Relaxed structures from a DFT study of interstitial F in amorphous In-Ga-Zn oxide (In:Ga:Zn = 4:1:1)

They can include metastable forms and reference structures, such as a clean host or a free molecule. Learned potentials proposed many of the starting structures, and made any amorphous part.

A periodic cell (FGa12In48O102Zn12, charge -1), relaxed in r2SCAN:
175
Lattice="13.1759 0 0 0 13.1759 0 0 0 13.1759" pbc="T T T"
O 1.481 6.718 0.103
In 7.982 10.405 0.061
In 10.784 12.56 0.162
O 4.028 11.412 0.281
O 2.491 1.53 0.407
O 6.26 8.922 0.545
O 0.846 9.369 0.472
In 7.532 7.231 0.634
O 9.052 5.825 0.689
O 5.044 0.817 0.783
O 11.745 1.298 0.876
O 11.949 4.76 0.926
O 1.307 12.414 0.945
O 11.991 7.323 1.009
O 8.939 8.874 1.065
In 10.956 9.118 1.111
O 6.563 11.542 1.148
O 7.993 1.325 1.167
O 11.775 11.056 1.293
O 0.941 3.334 1.409
O 9.202 11.945 1.387
O 4.301 3.438 1.517
Ga 0.421 10.93 1.469
O 3.728 6.432 1.63
O 3.258 9.31 1.596
In 3.255 12.942 1.564
In 6.052 2.254 1.925
In 2.055 7.745 1.912
In 5.13 10.117 1.915
Ga 2.577 2.743 1.983
Zn 7.479 12.79 2.241
In 12.246 2.99 2.263
Ga 12.257 6.061 2.429
Zn 9.095 2.077 2.565
In 8.847 5.142 2.643
O 7.123 6.446 2.66
O 7.513 3.427 2.852
O 10.266 3.527 2.878
In 4.368 5.119 3.021
O 3.047 1.262 3.137
O 0.684 6.859 3.087
O 0.915 10.646 3.217
In 9.904 11.39 3.244
O 4.11 11.682 3.17
O 10.948 9.565 3.287
O 10.594 6.358 3.357
O 2.575 3.967 3.51
O 6.39 0.774 3.564
O 12.661 4.647 3.736
O 5.715 8.983 3.734
O 9.533 0.62 3.771
O 12.427 1.779 3.922
O 7.956 11.537 3.993
Ga 6.976 7.59 4.053
Zn 2.632 10.771 4.158
In 1.423 5.488 4.496
In 10.269 8.044 4.542
O 8.335 8.736 4.51
O 11.443 12.02 4.498
Ga 11.18 0.644 4.639
O 5.244 4.11 4.579
Zn 10.795 4.573 4.595
In 12.622 10.295 4.6
In 4.71 13.066 4.678
O 3.668 6.312 4.764
In 2.653 2.366 4.926
In 7.164 3.498 4.925
O 8.827 4.889 4.909
O 2.533 8.992 4.886
Zn 4.266 8.202 4.971
In 7.944 0.176 5.19
O 12.236 8.33 5.331
In 6.916 10.235 5.285
O 1.156 1.126 5.786
O 4.334 1.62 5.849
In 12.887 2.676 5.797
O 6.657 6.874 5.767
O 3.22 11.827 5.834
O 1.447 3.836 5.932
O 6.229 12.253 5.99
O 7.857 2 6.112
O 11.184 1.551 6.263
O 5.222 9.434 6.336
O 11.745 4.481 6.358
In 4.856 5.287 6.357
O 1.092 6.473 6.362
O 0.436 10.678 6.432
O 9.997 7.174 6.547
In 1.499 8.611 6.594
O 9.236 12.68 6.714
In 8.322 5.763 6.782
In 12.206 6.846 6.774
O 6.712 4.367 6.949
In 1.668 12.738 6.943
O 10.39 10.032 7.182
O 7.871 9.674 7.276
Zn 3.956 10.594 7.275
Zn 1.765 4.892 7.556
In 6.267 8.123 7.64
Ga 4.124 2.075 7.652
O 3.765 3.913 7.749
O 4.637 6.839 7.691
Ga 9.389 8.538 7.715
Zn 12.203 10.117 7.722
Ga 9 11.244 7.819
Zn 6.012 12.777 7.857
In 10.471 0.708 8.017
In 7.558 2.763 8.047
O 9.258 4.328 8.086
Ga 11.106 4.388 8.088
O 0.019 8.364 8.135
O 2.794 9.173 8.231
O 2.894 0.907 8.279
O 5.807 1.508 8.374
O 8.03 7.138 8.469
O 11.819 5.998 8.611
O 12.418 0.783 8.763
O 4.601 11.71 8.757
O 1.432 11.844 8.766
O 7.464 11.872 8.921
O 1.233 3.776 9.127
O 2.086 6.212 9.136
O 8.944 1.551 9.195
O 10.144 11.96 9.235
In 3.716 7.553 9.431
O 11.316 3.25 9.492
O 9.884 8.602 9.535
O 5.568 8.795 9.561
In 1.329 9.841 9.63
O 12.455 10.534 9.665
Zn 6.016 10.725 9.686
In 0.161 6.734 9.783
In 0.052 2.366 9.936
In 3.059 4.352 9.986
In 3.023 12.784 9.975
O 7.289 3.601 10.081
In 13.013 12.502 10.091
Ga 8.806 7.255 10.244
Zn 5.84 1.609 10.331
In 9.381 3.719 10.273
In 8.654 12.83 10.447
O 4.435 5.864 10.571
O 4.617 3.121 10.738
In 10.746 10.073 10.742
O 1.294 0.779 10.825
O 9.641 5.762 10.907
O 0.907 8.287 10.946
O 2.345 11.004 11.042
O 4.469 0.454 11.228
In 6.076 4.673 11.371
O 7.203 0.701 11.553
O 7.876 7.988 11.623
O 6.461 10.756 11.582
O 12.625 6.068 11.688
O 3.74 8.267 11.739
In 5.844 8.517 11.677
F 9.988 0.733 11.819
O 9.441 11.265 11.888
O 12.897 2.807 11.99
O 12.388 12.578 12.039
O 2.634 4.379 12.152
O 11.45 8.758 12.201
O 9.368 3.155 12.299
In 4.13 2.34 12.614
Zn 11.101 2.478 12.64
Ga 0.04 7.894 12.595
In 5.617 12.458 12.57
Ga 7.887 2.087 12.662
In 10.764 5.998 12.737
In 3.628 6.277 12.698
O 5.906 6.289 12.683
In 2.75 9.922 12.739
In 0.572 0.87 12.9
O 6.356 3.119 12.88
In 0.654 4.634 12.913

A periodic cell (FGa12In48O102Zn12, charge -1), relaxed in HSE06:
175
Lattice="13.1759 0 0 0 13.1759 0 0 0 13.1759" pbc="T T T"
In 7.981 10.404 0.047
O 1.487 6.736 0.101
In 10.803 12.558 0.183
O 4.021 11.405 0.299
O 2.498 1.534 0.39
O 0.878 9.391 0.448
O 6.268 8.912 0.535
In 7.543 7.228 0.613
O 9.08 5.845 0.678
O 5.046 0.798 0.793
O 11.748 1.309 0.886
O 11.968 4.784 0.923
O 12.006 7.345 1.016
O 8.951 8.879 1.016
O 1.302 12.433 0.956
In 10.956 9.122 1.105
O 6.571 11.526 1.141
O 7.983 1.33 1.17
O 11.797 11.034 1.258
O 0.94 3.331 1.402
O 9.225 11.941 1.398
O 4.308 3.406 1.544
Ga 0.437 10.93 1.461
O 3.724 6.383 1.628
O 3.287 9.27 1.581
In 3.248 12.939 1.568
In 6.062 2.244 1.933
In 2.081 7.715 1.9
In 5.136 10.106 1.912
Ga 2.571 2.732 1.975
Zn 7.479 12.785 2.236
In 12.254 3.004 2.266
Ga 12.27 6.077 2.426
Zn 9.091 2.087 2.573
In 8.866 5.152 2.625
O 7.194 6.486 2.65
O 7.517 3.436 2.85
O 10.27 3.543 2.853
In 4.331 5.089 3.041
O 2.989 1.249 3.123
O 0.716 6.846 3.082
O 0.911 10.64 3.215
O 4.104 11.685 3.171
O 10.937 9.572 3.278
In 9.878 11.372 3.259
O 10.604 6.371 3.354
O 2.56 3.945 3.525
O 6.376 0.765 3.56
O 12.662 4.663 3.722
O 5.73 8.988 3.736
O 9.514 0.637 3.789
O 12.395 1.808 3.938
Ga 7.003 7.608 4.049
O 7.951 11.545 4.008
Zn 2.626 10.769 4.168
In 1.406 5.47 4.505
In 10.273 8.047 4.532
O 8.354 8.759 4.514
O 11.431 12.019 4.467
Ga 11.168 0.64 4.635
O 5.279 4.142 4.578
Zn 10.804 4.581 4.585
In 12.617 10.306 4.591
In 4.715 13.053 4.681
O 3.666 6.295 4.772
In 2.595 2.327 4.912
In 7.187 3.529 4.919
O 8.836 4.904 4.905
O 2.56 9.004 4.932
Zn 4.28 8.188 4.98
In 7.933 0.189 5.196
O 12.221 8.346 5.323
In 6.926 10.238 5.297
O 1.125 1.104 5.806
O 4.283 1.605 5.825
In 12.863 2.653 5.825
O 6.685 6.896 5.761
O 3.223 11.826 5.841
O 1.417 3.812 5.928
O 6.226 12.259 5.987
O 7.823 2.013 6.106
O 11.191 1.502 6.277
O 5.247 9.433 6.343
O 11.73 4.447 6.361
In 4.863 5.278 6.357
O 1.076 6.473 6.355
O 0.43 10.672 6.418
O 10.006 7.19 6.548
In 1.496 8.614 6.602
O 9.206 12.684 6.719
In 8.332 5.777 6.775
In 12.209 6.878 6.775
O 6.728 4.386 6.943
In 1.695 12.736 6.952
O 10.389 10.046 7.213
O 7.876 9.68 7.277
Zn 3.962 10.577 7.276
Ga 4.12 2.074 7.629
Zn 1.763 4.863 7.558
In 6.278 8.12 7.639
O 3.766 3.908 7.726
O 4.654 6.838 7.674
Ga 9.391 8.549 7.718
Zn 12.21 10.133 7.728
Ga 8.992 11.253 7.828
Zn 6.011 12.774 7.865
In 10.445 0.704 8.024
In 7.554 2.781 8.045
O 9.257 4.352 8.088
Ga 11.101 4.407 8.091
O 0.018 8.374 8.127
O 2.781 9.159 8.244
O 2.915 0.887 8.273
O 5.802 1.521 8.364
O 8.04 7.148 8.459
O 11.861 5.999 8.591
O 12.369 0.811 8.817
O 4.597 11.704 8.757
O 1.412 11.854 8.77
O 7.459 11.868 8.937
O 1.263 3.734 9.134
O 2.082 6.199 9.139
O 8.932 1.567 9.184
O 10.13 11.989 9.232
In 3.725 7.528 9.409
O 11.31 3.296 9.512
O 9.875 8.609 9.543
O 5.563 8.778 9.557
In 1.334 9.858 9.639
O 12.452 10.55 9.685
Zn 6.005 10.717 9.691
In 0.17 6.746 9.783
In 0.032 2.381 9.952
In 3.048 4.35 10.011
In 3.014 12.784 9.977
O 7.287 3.636 10.072
In 12.996 12.519 10.094
Ga 8.808 7.252 10.238
Zn 5.821 1.599 10.324
In 9.371 3.747 10.274
In 8.649 12.828 10.449
O 4.434 5.851 10.559
O 1.284 0.775 10.82
O 4.596 3.112 10.763
In 10.752 10.055 10.753
O 9.664 5.778 10.908
O 0.9 8.3 10.931
O 2.382 10.991 11.034
O 4.467 0.433 11.231
In 6.06 4.658 11.372
O 7.195 0.692 11.543
O 7.851 7.959 11.605
O 6.444 10.747 11.591
O 12.642 6.08 11.687
O 3.752 8.252 11.744
In 5.841 8.507 11.674
F 9.941 0.706 11.87
O 9.44 11.245 11.875
O 12.898 2.81 11.995
O 12.376 12.623 12.038
O 2.616 4.422 12.149
O 11.462 8.751 12.202
O 9.358 3.134 12.275
In 4.161 2.301 12.629
Zn 11.096 2.467 12.64
Ga 0.058 7.911 12.593
In 5.603 12.44 12.577
Ga 7.883 2.069 12.655
In 10.789 6.025 12.734
In 3.636 6.275 12.697
O 5.904 6.267 12.679
In 2.774 9.908 12.733
In 0.578 0.878 12.894
O 6.347 3.097 12.869
In 0.655 4.645 12.918
